Relaxed structures from a DFT study of Cu on Si's site in SiC (P63mc)

They can include metastable forms and reference structures, such as a clean host or a free molecule. Learned potentials proposed many of the starting structures, and made any amorphous part.

A periodic cell (C200CuSi199, charge -2, net moment 1 μB), relaxed in HSE06:
400
Lattice="15.3638 0 0 -7.6819 13.3055 0 0 0 20.1123" pbc="T T T"
Si -0.001 0.001 0.002
Si 3.072 0 0.001
Si 6.145 -0.001 0
Si 9.219 0 0.001
Si 12.291 0.001 0.002
Si -1.537 2.663 0.003
Si 1.535 2.66 -0.001
Si 4.608 2.661 0
Si 7.682 2.661 0
Si 10.755 2.66 -0.001
Si -3.073 5.322 0.003
Si -0.001 5.323 0.002
Si 3.073 5.324 -0.001
Si 6.145 5.323 0.001
Si 9.217 5.324 -0.001
Si -4.609 7.983 0.002
Si -1.537 7.982 0.002
Si 1.536 7.984 0.001
Si 4.609 7.984 0.001
Si 7.682 7.984 0.002
Si -6.146 10.644 0.002
Si -3.074 10.644 -0.001
Si 0.001 10.644 -0.001
Si 3.073 10.645 0.001
Si 6.146 10.645 0.002
C 0 0.001 1.886
C 3.072 0 1.884
C 6.145 0 1.884
C 9.218 0 1.884
C 12.291 0.001 1.886
C -1.537 2.663 1.885
C 1.536 2.659 1.879
C 4.609 2.661 1.883
C 7.681 2.661 1.883
C 10.753 2.658 1.878
C 0 5.322 1.881
C 3.075 5.324 1.878
C 6.145 5.323 1.884
C 9.214 5.324 1.878
C 12.289 5.321 1.881
C -4.61 7.983 1.883
C -1.537 7.984 1.88
C 1.538 7.984 1.881
C 4.61 7.984 1.885
C 7.682 7.984 1.885
C -6.146 10.645 1.885
C -3.075 10.646 1.879
C 0.002 10.646 1.878
C 3.073 10.645 1.885
C 6.146 10.645 1.886
Si -0.001 1.778 2.519
Si 3.071 1.775 2.516
Si 6.145 1.774 2.516
Si 9.219 1.774 2.516
Si 12.291 1.778 2.519
Si -1.538 4.439 2.527
Si 1.539 4.434 2.512
Si 4.608 4.436 2.516
Si 7.682 4.436 2.516
Si 10.749 4.433 2.513
Si -3.072 7.094 2.524
Si 0 7.096 2.519
Si 3.071 7.096 2.517
Si 6.146 7.096 2.517
Si 9.22 7.095 2.518
Si -4.608 9.755 2.518
Si -1.536 9.76 2.511
Si 1.535 9.757 2.517
Si 4.609 9.758 2.517
Si 7.682 9.757 2.518
Si -6.146 12.419 2.518
Si -3.073 12.417 2.516
Si 0 12.417 2.516
Si 3.073 12.42 2.517
Si 6.145 12.42 2.518
C -0.001 1.777 4.407
C 3.072 1.773 4.405
C 6.144 1.773 4.405
C 9.216 1.772 4.404
C 12.291 1.777 4.407
C -1.537 4.441 4.406
C 1.546 4.432 4.383
C 4.61 4.435 4.404
C 7.678 4.434 4.403
C 10.741 4.429 4.38
C -3.073 7.095 4.402
C 0.005 7.1 4.395
C 3.075 7.097 4.405
C 6.146 7.097 4.407
C 9.218 7.095 4.406
C -4.609 9.757 4.406
C -1.536 9.767 4.383
C 1.538 9.759 4.405
C 4.61 9.759 4.407
C 7.682 9.758 4.407
C -6.147 12.419 4.407
C -3.074 12.418 4.405
C 0 12.419 4.404
C 3.074 12.42 4.407
C 6.145 12.42 4.407
Si 0 0.006 5.031
Si 3.073 0.001 5.029
Si 9.217 0.001 5.03
Si 12.291 0.007 5.031
Si -1.538 2.678 5.037
Si 1.536 2.67 5.03
Si 4.607 2.662 5.028
Si 7.681 2.661 5.028
Si 10.752 2.668 5.032
Si 0.005 5.329 5.048
Si 3.069 5.32 5.032
Si 6.145 5.321 5.03
Si 9.221 5.317 5.033
Si -4.6 7.976 5.035
Si -1.532 7.982 5.039
Si 1.531 7.98 5.034
Si 4.608 7.982 5.031
Si 7.686 7.981 5.031
Si -6.142 10.643 5.03
Si -3.067 10.639 5.029
Si -0.004 10.641 5.031
Si 3.071 10.645 5.031
Si 6.146 10.646 5.03
Si -1.537 13.303 5.028
Si 12.281 5.321 5.061
C -0.001 0.003 6.915
C 3.072 -0.001 6.914
C 12.293 0.003 6.915
C 10.741 2.64 6.915
C -1.54 2.673 6.917
C 1.541 2.655 6.914
C 4.609 2.66 6.913
C 7.677 2.658 6.913
C 0.117 5.294 6.863
C 3.099 5.327 6.916
C 6.143 5.323 6.915
C 9.186 5.324 6.916
C 12.157 5.261 6.866
C 1.548 7.988 6.913
C 4.614 7.987 6.915
C 7.681 7.985 6.915
C 10.753 7.978 6.915
C -1.516 8.084 6.857
C -6.146 10.645 6.915
C -3.077 10.648 6.914
C 3.078 10.648 6.915
C 6.147 10.647 6.915
C 0.012 10.656 6.915
C -1.538 13.304 6.913
C 1.536 13.303 6.915
Si 1.537 0.892 7.54
Si 4.609 0.886 7.539
Si 7.681 0.885 7.539
Si 10.75 0.887 7.541
Si 13.827 0.906 7.541
Si 6.144 3.549 7.54
Si -0.001 3.588 7.535
Si 3.07 3.555 7.538
Si 9.218 3.551 7.537
Si 12.274 3.58 7.533
Cu -1.541 6.202 7.542
Si 1.531 6.203 7.534
Si 4.613 6.209 7.541
Si 7.676 6.207 7.541
Si 10.762 6.185 7.533
Si -3.049 8.845 7.534
Si -0.009 8.857 7.534
Si 3.071 8.87 7.541
Si 6.148 8.872 7.542
Si 9.228 8.864 7.541
Si -4.606 11.529 7.54
Si -1.534 11.523 7.538
Si 1.536 11.532 7.541
Si 4.611 11.536 7.542
Si 7.684 11.535 7.541
C 1.537 0.889 9.435
C 4.609 0.887 9.434
C 7.681 0.886 9.434
C 10.753 0.886 9.436
C 13.827 0.891 9.435
C 3.073 3.549 9.434
C 6.144 3.548 9.434
C 9.215 3.547 9.434
C 12.285 3.55 9.436
C 0.001 3.555 9.435
C 1.539 6.209 9.436
C 4.611 6.21 9.437
C 7.679 6.209 9.437
C 10.75 6.205 9.437
C -3.068 8.865 9.434
C -0.001 8.868 9.434
C 3.074 8.872 9.435
C 6.147 8.872 9.435
C 9.22 8.87 9.435
C -4.608 11.531 9.435
C -1.536 11.53 9.434
C 1.536 11.531 9.436
C 4.61 11.533 9.435
C 7.683 11.533 9.435
C -1.539 6.203 9.591
Si -1.539 2.677 10.044
Si 1.528 2.67 10.049
Si -4.599 7.974 10.045
Si 1.528 7.977 10.046
Si -3.07 10.631 10.048
Si -0.002 10.632 10.05
Si -0.001 0.005 10.051
Si 3.072 -0.001 10.051
Si 9.219 -0.001 10.052
Si 12.292 0.005 10.051
Si 4.606 2.663 10.051
Si 7.683 2.662 10.051
Si 10.76 2.668 10.05
Si -3.052 5.336 10.059
Si -0.024 5.341 10.059
Si 3.064 5.326 10.051
Si 6.145 5.324 10.053
Si 9.225 5.324 10.051
Si -1.533 7.948 10.058
Si 4.608 7.984 10.052
Si 7.685 7.983 10.052
Si -6.143 10.642 10.051
Si 3.072 10.643 10.052
Si 6.146 10.646 10.052
Si -1.537 13.301 10.051
C 0 0.001 11.942
C 3.073 0 11.941
C 6.145 -0.001 11.941
C 9.217 0 11.942
C 12.291 0.001 11.942
C -1.537 2.663 11.941
C 1.538 2.661 11.943
C 4.609 2.66 11.942
C 7.68 2.66 11.942
C 10.751 2.659 11.945
C 3.075 5.321 11.945
C 6.145 5.321 11.943
C 9.214 5.32 11.945
C -4.609 7.982 11.942
C 1.536 7.983 11.942
C 4.609 7.984 11.942
C 7.682 7.983 11.942
C -6.145 10.644 11.942
C -3.073 10.645 11.942
C 0 10.646 11.943
C 3.073 10.645 11.942
C 6.146 10.645 11.942
C 0.017 5.313 11.967
C 12.272 5.312 11.968
C -1.536 8 11.966
Si -0.002 1.779 12.565
Si 3.071 1.774 12.566
Si 6.145 1.773 12.567
Si 9.219 1.774 12.567
Si 12.291 1.779 12.566
Si -1.537 4.442 12.568
Si 1.538 4.435 12.577
Si 4.608 4.436 12.568
Si 7.682 4.435 12.568
Si 10.752 4.434 12.578
Si -3.068 7.092 12.568
Si -0.004 7.093 12.569
Si 3.069 7.095 12.567
Si 6.146 7.096 12.567
Si 9.222 7.094 12.566
Si -4.607 9.754 12.565
Si -1.536 9.757 12.576
Si 1.534 9.755 12.566
Si 4.608 9.757 12.567
Si 7.683 9.757 12.567
Si -6.146 12.419 12.566
Si -3.074 12.416 12.566
Si 0 12.416 12.567
Si 3.073 12.419 12.567
Si 6.145 12.421 12.567
C 0 1.775 14.463
C 3.073 1.773 14.462
C 6.145 1.773 14.462
C 9.217 1.773 14.463
C 12.29 1.775 14.463
C -1.537 4.434 14.468
C 1.542 4.432 14.473
C 4.61 4.434 14.463
C 7.68 4.434 14.463
C 10.748 4.431 14.473
C -3.074 7.097 14.468
C 0.001 7.097 14.468
C 3.073 7.096 14.463
C 6.145 7.096 14.462
C 9.218 7.095 14.463
C -4.609 9.758 14.462
C -1.537 9.764 14.472
C 1.536 9.758 14.463
C 4.609 9.758 14.462
C 7.682 9.757 14.462
C -6.146 12.419 14.462
C -3.074 12.419 14.462
C 0 12.419 14.462
C 3.073 12.419 14.462
C 6.145 12.419 14.462
Si 0 0.001 15.081
Si 3.073 0 15.081
Si 6.145 0 15.081
Si 9.217 0 15.081
Si 12.291 0.001 15.081
Si -1.537 2.663 15.082
Si 1.537 2.661 15.084
Si 4.609 2.661 15.081
Si 7.681 2.661 15.082
Si 10.753 2.66 15.085
Si 0.001 5.322 15.082
Si 3.074 5.321 15.084
Si 6.145 5.322 15.082
Si 9.216 5.321 15.085
Si 12.289 5.321 15.082
Si -4.608 7.982 15.082
Si -1.537 7.984 15.082
Si 1.535 7.983 15.082
Si 4.608 7.983 15.081
Si 7.683 7.983 15.081
Si -6.145 10.644 15.081
Si -3.073 10.645 15.084
Si 0 10.645 15.084
Si 3.072 10.644 15.081
Si 6.145 10.645 15.081
C -0.001 0 16.969
C 3.072 0 16.968
C 6.145 0 16.969
C 9.218 0 16.969
C 12.291 0 16.969
C -1.537 2.66 16.97
C 1.536 2.659 16.971
C 4.609 2.661 16.969
C 7.681 2.661 16.969
C 10.754 2.659 16.971
C -3.074 5.322 16.97
C 0 5.322 16.97
C 3.074 5.323 16.971
C 6.145 5.323 16.969
C 9.216 5.323 16.972
C -4.611 7.984 16.97
C -1.537 7.984 16.97
C 1.537 7.984 16.97
C 4.609 7.984 16.969
C 7.681 7.984 16.969
C -6.146 10.645 16.969
C -3.075 10.645 16.971
C 0.001 10.645 16.971
C 3.073 10.645 16.969
C 6.145 10.645 16.969
Si 1.536 0.886 17.598
Si 4.609 0.887 17.598
Si 7.682 0.887 17.598
Si 10.755 0.886 17.599
Si 13.827 0.888 17.599
Si -0.001 3.548 17.599
Si 3.072 3.548 17.598
Si 6.145 3.548 17.598
Si 9.218 3.548 17.599
Si 12.291 3.548 17.599
Si -1.537 6.209 17.598
Si 1.536 6.209 17.599
Si 4.609 6.21 17.599
Si 7.681 6.21 17.599
Si 10.755 6.209 17.599
Si -3.073 8.87 17.599
Si 0 8.87 17.599
Si 3.073 8.871 17.598
Si 6.145 8.871 17.598
Si 9.218 8.87 17.599
Si -4.61 11.532 17.598
Si -1.537 11.531 17.598
Si 1.537 11.531 17.598
Si 4.609 11.532 17.598
Si 7.682 11.532 17.598
C 1.536 0.886 19.488
C 4.609 0.887 19.489
C 7.682 0.887 19.489
C 10.755 0.885 19.488
C 13.827 0.887 19.49
C 0 3.548 19.489
C 3.073 3.548 19.489
C 6.145 3.549 19.489
C 9.217 3.548 19.489
C 12.291 3.548 19.489
C -1.537 6.209 19.488
C 1.536 6.21 19.489
C 4.61 6.211 19.488
C 7.68 6.211 19.488
C 10.754 6.21 19.489
C -3.074 8.87 19.489
C 0 8.87 19.488
C 3.074 8.871 19.489
C 6.146 8.871 19.49
C 9.217 8.871 19.49
C -4.611 11.532 19.488
C -1.537 11.532 19.488
C 1.538 11.532 19.488
C 4.61 11.532 19.49
C 7.681 11.532 19.49

A periodic cell (C200CuSi199, net moment 3 μB), relaxed in DD-r2SCAN (15.1% exact exchange):
400
Lattice="15.3472 0 0 -7.6736 13.291 0 0 0 20.0951" pbc="T T T"
Si 0 0 -0.002
Si 6.139 0 -0.001
Si 9.208 0 -0.001
Si 7.673 2.659 -0.001
Si -3.07 5.317 -0.002
Si 3.07 5.317 -0.002
Si 6.139 5.317 -0.001
Si 9.208 5.317 -0.001
Si -4.605 7.975 -0.001
Si 4.604 7.975 -0.001
Si 7.673 7.975 0
Si -6.139 10.633 -0.001
Si -3.07 10.633 -0.001
Si 0 10.633 -0.001
Si 3.069 10.633 -0.001
Si 6.139 10.633 -0.001
C 0 -0.001 1.882
C 6.139 0 1.882
C 9.208 0 1.882
C -1.536 2.658 1.881
C 1.535 2.658 1.881
C 4.605 2.659 1.88
C 7.673 2.659 1.883
C 10.741 2.659 1.88
C -3.07 5.317 1.882
C 0 5.317 1.881
C 3.07 5.317 1.882
C 6.139 5.317 1.883
C 9.208 5.317 1.883
C -4.605 7.975 1.883
C -1.536 7.976 1.88
C 1.536 7.976 1.88
C 4.604 7.975 1.883
C 7.673 7.975 1.884
C -6.139 10.633 1.883
C -3.07 10.633 1.883
C 0 10.633 1.882
C 3.069 10.633 1.883
C 6.139 10.633 1.883
C -4.604 13.29 1.88
C 4.604 13.29 1.88
Si 0 1.771 2.508
Si 3.072 1.771 2.505
Si 6.139 1.772 2.511
Si 9.208 1.772 2.511
Si 12.275 1.771 2.505
Si -1.536 4.431 2.508
Si 1.535 4.431 2.508
Si 4.604 4.431 2.511
Si 7.673 4.431 2.512
Si 10.743 4.431 2.511
Si -3.07 7.089 2.511
Si 0 7.092 2.505
Si 3.069 7.089 2.511
Si 6.139 7.089 2.512
Si 9.208 7.089 2.512
Si -4.604 9.747 2.512
Si -1.535 9.747 2.511
Si 1.534 9.747 2.511
Si 4.604 9.747 2.512
Si 7.673 9.747 2.512
Si -6.139 12.405 2.511
Si -3.069 12.405 2.511
Si 0 12.405 2.511
Si 3.069 12.405 2.511
Si 6.139 12.405 2.511
C 0 1.771 4.397
C 3.076 1.768 4.391
C 6.14 1.772 4.401
C 9.207 1.772 4.401
C 12.271 1.768 4.391
C -1.536 4.431 4.397
C 1.535 4.431 4.397
C 4.604 4.431 4.402
C 7.673 4.431 4.402
C 10.743 4.431 4.402
C -3.07 7.089 4.402
C 0 7.097 4.391
C 3.069 7.089 4.402
C 6.139 7.089 4.402
C 9.208 7.089 4.402
C -4.604 9.747 4.402
C -1.535 9.748 4.401
C 1.535 9.748 4.401
C 4.604 9.747 4.402
C 7.673 9.747 4.402
C -6.139 12.405 4.402
C -3.069 12.405 4.401
C 0 12.405 4.401
C 3.068 12.405 4.401
C 6.139 12.405 4.402
Si 0 0.001 5.024
Si 3.07 0 5.022
Si 6.139 0 5.022
Si 9.208 0 5.022
Si 12.277 0 5.022
Si -1.535 2.658 5.009
Si 1.535 2.658 5.009
Si 4.605 2.658 5.022
Si 7.673 2.658 5.022
Si 10.742 2.658 5.022
Si -3.069 5.316 5.024
Si 0 5.317 5.009
Si 3.069 5.316 5.024
Si 6.139 5.317 5.023
Si 9.208 5.317 5.023
Si -4.604 7.975 5.023
Si -1.535 7.976 5.022
Si 1.535 7.976 5.022
Si 4.604 7.975 5.023
Si 7.673 7.975 5.023
Si -6.139 10.633 5.023
Si -3.07 10.633 5.022
Si 0 10.633 5.022
Si 3.069 10.633 5.022
Si 6.139 10.633 5.023
C 6.139 0 6.907
C 9.207 0 6.907
C 1.637 2.599 6.866
C 13.709 2.599 6.866
C 4.616 2.658 6.906
C 7.673 2.658 6.906
C 10.731 2.658 6.906
C 3.073 5.319 6.909
C 6.14 5.318 6.908
C 9.206 5.318 6.908
C 12.273 5.319 6.909
C 0 5.435 6.866
C -4.606 7.976 6.908
C -1.54 7.986 6.906
C 1.54 7.986 6.906
C 4.606 7.976 6.908
C 7.673 7.975 6.908
C -6.139 10.631 6.908
C -3.069 10.633 6.906
C 0 10.634 6.907
C 3.068 10.633 6.906
C 6.139 10.631 6.908
C -4.598 13.281 6.906
C 4.597 13.281 6.906
C 7.673 13.286 6.909
Si 1.533 0.874 7.542
Si 4.605 0.886 7.536
Si 7.673 0.886 7.536
Si 10.741 0.886 7.536
Si 13.813 0.874 7.542
Cu 0 3.544 7.529
Si 6.143 3.547 7.537
Si 9.203 3.547 7.537
Si 3.079 3.552 7.542
Si 12.267 3.552 7.542
Si -1.546 6.208 7.542
Si 1.546 6.208 7.542
Si 4.607 6.204 7.537
Si 7.673 6.204 7.536
Si 10.74 6.204 7.537
Si -3.074 8.864 7.537
Si 0 8.862 7.536
Si 3.073 8.864 7.537
Si 6.14 8.86 7.536
Si 9.207 8.86 7.536
Si -4.604 11.514 7.537
Si -1.535 11.519 7.536
Si 1.534 11.519 7.536
Si 4.603 11.514 7.537
Si 7.673 11.516 7.537
C 1.536 0.881 9.429
C 4.604 0.886 9.427
C 7.673 0.886 9.426
C 10.742 0.886 9.427
C 13.81 0.881 9.429
C 3.074 3.545 9.429
C 6.14 3.545 9.427
C 9.206 3.545 9.427
C 12.272 3.545 9.429
C -1.538 6.207 9.429
C 1.538 6.207 9.429
C 4.605 6.203 9.427
C 7.673 6.203 9.427
C 10.742 6.203 9.427
C -3.071 8.862 9.427
C 0 8.862 9.427
C 3.071 8.862 9.427
C 6.139 8.861 9.427
C 9.208 8.861 9.427
C -4.604 11.517 9.427
C -1.535 11.519 9.426
C 1.534 11.519 9.426
C 4.604 11.517 9.427
C 7.673 11.518 9.427
C 0 3.544 9.539
Si 0 -0.001 10.05
Si 6.139 0 10.047
Si 9.208 0 10.047
Si 1.546 2.652 10.048
Si 4.607 2.658 10.048
Si 7.673 2.658 10.048
Si 10.74 2.658 10.048
Si 13.801 2.652 10.048
Si -3.071 5.317 10.05
Si 0 5.329 10.048
Si 3.07 5.317 10.05
Si 6.139 5.317 10.048
Si 9.207 5.317 10.048
Si -4.605 7.975 10.048
Si -1.536 7.978 10.048
Si 1.535 7.978 10.048
Si 4.605 7.975 10.048
Si 7.673 7.975 10.048
Si -6.139 10.632 10.048
Si -3.07 10.633 10.048
Si 0 10.633 10.047
Si 3.069 10.633 10.048
Si 6.139 10.632 10.048
Si -4.603 13.289 10.048
Si 4.602 13.289 10.048
C 0 0 11.933
C 3.07 -0.001 11.933
C 6.139 0 11.932
C 9.208 0 11.932
C 12.276 -0.001 11.933
C 1.539 2.655 11.939
C 4.606 2.658 11.933
C 7.673 2.658 11.932
C 10.741 2.658 11.933
C 13.807 2.655 11.939
C -3.07 5.317 11.933
C 0 5.322 11.939
C 3.07 5.317 11.933
C 6.139 5.317 11.932
C 9.208 5.317 11.932
C -4.605 7.975 11.932
C -1.535 7.977 11.933
C 1.535 7.977 11.933
C 4.604 7.975 11.932
C 7.673 7.975 11.932
C -6.139 10.633 11.932
C -3.07 10.633 11.932
C 0 10.633 11.932
C 3.069 10.633 11.932
C 6.139 10.633 11.932
Si 0 1.772 12.56
Si 3.073 1.77 12.564
Si 6.139 1.772 12.561
Si 9.207 1.772 12.561
Si 12.274 1.77 12.564
Si -1.535 4.431 12.56
Si 1.535 4.431 12.56
Si 4.604 4.43 12.561
Si 7.673 4.43 12.56
Si 10.742 4.43 12.561
Si -3.07 7.089 12.561
Si 0 7.093 12.564
Si 3.069 7.089 12.561
Si 6.139 7.089 12.56
Si 9.208 7.089 12.56
Si -4.604 9.747 12.56
Si -1.535 9.748 12.561
Si 1.535 9.748 12.561
Si 4.604 9.747 12.56
Si 7.673 9.747 12.56
Si -6.139 12.405 12.561
Si -3.069 12.405 12.561
Si 0 12.405 12.56
Si 3.068 12.405 12.561
Si 6.138 12.405 12.561
C 0 1.772 14.451
C 3.071 1.771 14.453
C 6.139 1.772 14.451
C 9.208 1.772 14.451
C 12.276 1.771 14.453
C -1.535 4.431 14.451
C 1.535 4.431 14.451
C 4.604 4.43 14.451
C 7.673 4.43 14.45
C 10.742 4.43 14.451
C -3.07 7.089 14.451
C 0 7.091 14.453
C 3.069 7.089 14.451
C 6.139 7.089 14.45
C 9.208 7.089 14.45
C -4.604 9.747 14.45
C -1.535 9.747 14.451
C 1.534 9.747 14.451
C 4.604 9.747 14.45
C 7.673 9.747 14.45
C -6.139 12.405 14.451
C -3.069 12.405 14.451
C 0 12.405 14.45
C 3.069 12.405 14.451
C 6.138 12.405 14.451
Si 0 0 15.071
Si 3.07 -0.001 15.072
Si 6.139 0 15.071
Si 9.208 0 15.071
Si 12.277 0 15.072
Si -1.535 2.658 15.071
Si 1.535 2.658 15.071
Si 4.605 2.658 15.072
Si 7.673 2.658 15.071
Si 10.742 2.658 15.072
Si -3.07 5.317 15.071
Si 0 5.317 15.071
Si 3.069 5.317 15.071
Si 6.139 5.317 15.071
Si 9.208 5.317 15.071
Si -4.605 7.975 15.071
Si -1.535 7.976 15.072
Si 1.535 7.976 15.072
Si 4.604 7.975 15.071
Si 7.673 7.975 15.071
Si -6.139 10.633 15.071
Si -3.07 10.633 15.071
Si 0 10.633 15.071
Si 3.069 10.633 15.071
Si 6.139 10.633 15.071
C 0 0 16.955
C 3.069 0 16.955
C 6.139 0 16.955
C 9.208 0 16.955
C 12.277 0 16.955
C -1.535 2.658 16.955
C 1.535 2.658 16.955
C 4.604 2.659 16.955
C 7.673 2.658 16.955
C 10.742 2.659 16.955
C -3.07 5.317 16.955
C 0 5.317 16.955
C 3.069 5.317 16.955
C 6.139 5.317 16.955
C 9.208 5.317 16.955
C -4.605 7.975 16.955
C -1.535 7.975 16.955
C 1.535 7.975 16.955
C 4.604 7.975 16.955
C 7.673 7.975 16.955
C -6.139 10.633 16.955
C -3.07 10.633 16.955
C 0 10.633 16.955
C 3.069 10.633 16.955
C 6.139 10.633 16.955
Si 1.534 0.886 17.583
Si 4.604 0.886 17.583
Si 7.673 0.886 17.583
Si 10.743 0.886 17.583
Si 13.812 0.886 17.583
Si 0 3.544 17.582
Si 3.069 3.545 17.583
Si 6.139 3.545 17.583
Si 9.208 3.545 17.583
Si 12.277 3.545 17.583
Si -1.535 6.203 17.583
Si 1.535 6.203 17.583
Si 4.604 6.203 17.583
Si 7.673 6.203 17.583
Si 10.743 6.203 17.583
Si -3.07 8.861 17.583
Si 0 8.861 17.583
Si 3.07 8.861 17.583
Si 6.139 8.861 17.583
Si 9.208 8.861 17.583
Si -4.605 11.519 17.583
Si -1.535 11.519 17.583
Si 1.534 11.519 17.583
Si 4.604 11.519 17.583
Si 7.673 11.519 17.583
C 1.534 0.886 19.472
C 4.604 0.886 19.473
C 7.673 0.886 19.473
C 10.743 0.886 19.473
C 13.812 0.886 19.472
C 0 3.544 19.472
C 3.069 3.545 19.472
C 6.139 3.545 19.473
C 9.208 3.545 19.473
C 12.277 3.545 19.472
C -1.535 6.203 19.472
C 1.535 6.203 19.472
C 4.604 6.203 19.473
C 7.673 6.203 19.474
C 10.742 6.203 19.473
C -3.07 8.861 19.473
C 0 8.861 19.473
C 3.07 8.861 19.473
C 6.139 8.861 19.474
C 9.208 8.861 19.474
C -4.605 11.518 19.473
C -1.535 11.519 19.473
C 1.535 11.519 19.473
C 4.604 11.518 19.473
C 7.673 11.519 19.473
Si 3.069 -0.001 20.092
Si 12.278 -0.001 20.092
Si -1.535 2.658 20.092
Si 1.534 2.658 20.092
Si 4.605 2.659 20.092
Si 10.742 2.659 20.092
Si 0 5.317 20.092
Si -1.536 7.975 20.092
Si 1.535 7.975 20.092
